Relaxed structures: Im-3m Ta(110) on P-421m BaTe3(100)

9 cells of Ta(110) on 2 of BaTe3(100), with [1-12] along [010]; the film is strained by +3.4% and −1.2% in the plane and −1.0% along its normal. The learned potential PET-MAD placed the film on the substrate, for up to three pairs of terminations. DFT then relaxed up to 6 Å on each side of the interface, with the rest of the substrate held and the rest of the film rigid, and the same atoms of each slab alone.

The strained slab of Im-3m Ta(110) alone (Ta45), relaxed in r2SCAN+rVV10:
45
Lattice="0 7.9709 0 -8.8528 0 0 0 0 22.4" pbc="T T F"
Ta -6.002 2.44 6.695
Ta -3.052 2.44 6.696
Ta -0.099 2.44 6.696
Ta -7.97 5.097 6.696
Ta -5.018 5.096 6.696
Ta -2.067 5.097 6.695
Ta -6.986 7.754 6.696
Ta -4.034 7.754 6.696
Ta -1.084 7.753 6.695
Ta -7.969 1.111 8.906
Ta -5.018 1.111 8.906
Ta -2.067 1.111 8.905
Ta -6.985 3.768 8.906
Ta -4.035 3.768 8.906
Ta -1.083 3.768 8.906
Ta -6.002 6.425 8.906
Ta -3.051 6.425 8.906
Ta -0.1 6.425 8.906
Ta -6.002 2.439 11.201
Ta -3.051 2.439 11.201
Ta -0.1 2.439 11.201
Ta -7.969 5.096 11.201
Ta -5.018 5.096 11.201
Ta -2.067 5.096 11.201
Ta -6.985 7.753 11.201
Ta -4.034 7.753 11.201
Ta -1.083 7.753 11.201
Ta -7.965 1.114 13.544
Ta -5.014 1.114 13.544
Ta -2.063 1.114 13.544
Ta -6.981 3.771 13.544
Ta -4.03 3.771 13.544
Ta -1.079 3.771 13.544
Ta -5.997 6.428 13.544
Ta -3.046 6.428 13.544
Ta -0.095 6.428 13.544
Ta -5.992 2.445 15.726
Ta -3.041 2.445 15.726
Ta -0.09 2.445 15.726
Ta -7.959 5.102 15.726
Ta -5.008 5.102 15.726
Ta -2.057 5.102 15.726
Ta -6.975 7.759 15.726
Ta -4.024 7.759 15.726
Ta -1.073 7.759 15.726
